Relaxed structures: Fm-3m PbS(100) on R-3m TlBiS2(10-14)

2 cells of PbS(100) on 1 of TlBiS2(10-14), with [011] along [1-210]; the film is strained by +4.0% and −2.5% in the plane and −0.1% along its normal. The learned potential PET-MAD placed the film on the substrate, for up to three pairs of terminations. DFT then relaxed up to 6 Å on each side of the interface, with the rest of the substrate held and the rest of the film rigid, and the same atoms of each slab alone.

The interface (8 Bi, 16 Pb, 32 S and 8 Tl atoms), relaxed in r2SCAN+rVV10:
64
Lattice="4.1005 0 0 0 8.7439 0 0 0 60.48" pbc="T T F"
Tl 2.053 3.996 7.829
S 4.098 6.498 8.041
S 4.097 1.662 8.213
Bi 2.046 8.302 8.151
S 2.055 8.417 10.744
Bi 0.005 1.71 10.886
Tl 0.007 6.008 11.012
S 2.057 3.604 11.065
S 0 1.541 13.855
Bi 2.05 3.501 14.001
Tl 2.05 7.873 14.001
S 0 5.462 14.146
S 2.05 3.464 16.841
Tl 0 1.052 16.986
Bi 0 5.424 16.986
S 2.05 7.385 17.131
S 0 5.387 19.826
Tl 2.05 2.975 19.971
Bi 2.05 7.347 19.971
S 0 0.564 20.117
S 2.05 7.31 22.812
Bi 0 0.526 22.957
Tl 0 4.898 22.957
S 2.05 2.487 23.102
S 4.098 0.45 25.75
Bi 2.048 2.388 25.947
Tl 2.048 6.753 25.948
S 4.098 4.332 26.136
S 2.046 2.313 28.82
Bi 4.096 4.309 28.949
Tl 4.096 8.641 28.871
S 2.046 6.213 29.008
S 4.093 4.225 31.849
Pb 2.042 2.024 31.898
Pb 2.043 6.448 31.886
S 4.093 8.616 31.931
S 2.041 2.05 34.802
Pb 4.09 8.601 34.834
Pb 4.09 4.253 34.861
S 2.041 6.4 34.878
Pb 2.04 2.05 37.809
S 4.09 4.236 37.809
Pb 2.04 6.421 37.809
S 4.09 8.607 37.809
S 2.04 2.05 40.78
Pb 4.09 4.236 40.78
S 2.04 6.421 40.78
Pb 4.09 8.607 40.78
Pb 2.04 2.05 43.75
S 4.09 4.236 43.75
Pb 2.04 6.421 43.75
S 4.09 8.607 43.75
S 2.04 2.05 46.721
Pb 4.09 4.236 46.721
S 2.04 6.421 46.721
Pb 4.09 8.607 46.721
Pb 2.044 2.05 49.827
Pb 2.044 6.422 49.827
S 4.095 4.232 49.866
S 4.095 8.604 49.866
S 2.037 2.044 52.592
Pb 4.09 4.238 52.628
S 2.037 6.415 52.592
Pb 4.09 8.61 52.628

The strained slab of Fm-3m PbS(100) alone (16 Pb and 16 S atoms), relaxed in r2SCAN+rVV10:
32
Lattice="4.1005 0 0 0 8.7439 0 0 0 34.56" pbc="T T F"
Pb 2.041 1.93 6.916
Pb 2.042 6.302 6.913
S 4.089 4.345 6.96
S 4.094 8.717 6.961
S 2.039 2.079 9.688
Pb 4.089 4.24 9.733
S 2.042 6.451 9.687
Pb 4.089 8.61 9.734
Pb 2.037 2.047 12.827
S 4.087 4.233 12.827
Pb 2.037 6.419 12.827
S 4.087 8.605 12.827
S 2.037 2.047 15.798
Pb 4.087 4.233 15.798
S 2.037 6.419 15.798
Pb 4.087 8.605 15.798
Pb 2.037 2.047 18.769
S 4.087 4.233 18.769
Pb 2.037 6.419 18.769
S 4.087 8.605 18.769
S 2.037 2.047 21.739
Pb 4.087 4.233 21.739
S 2.037 6.419 21.739
Pb 4.087 8.605 21.739
Pb 2.041 2.047 24.845
Pb 2.041 6.419 24.845
S 4.092 4.229 24.884
S 4.092 8.601 24.884
S 2.034 2.041 27.611
Pb 4.087 4.236 27.647
S 2.034 6.413 27.611
Pb 4.087 8.608 27.647
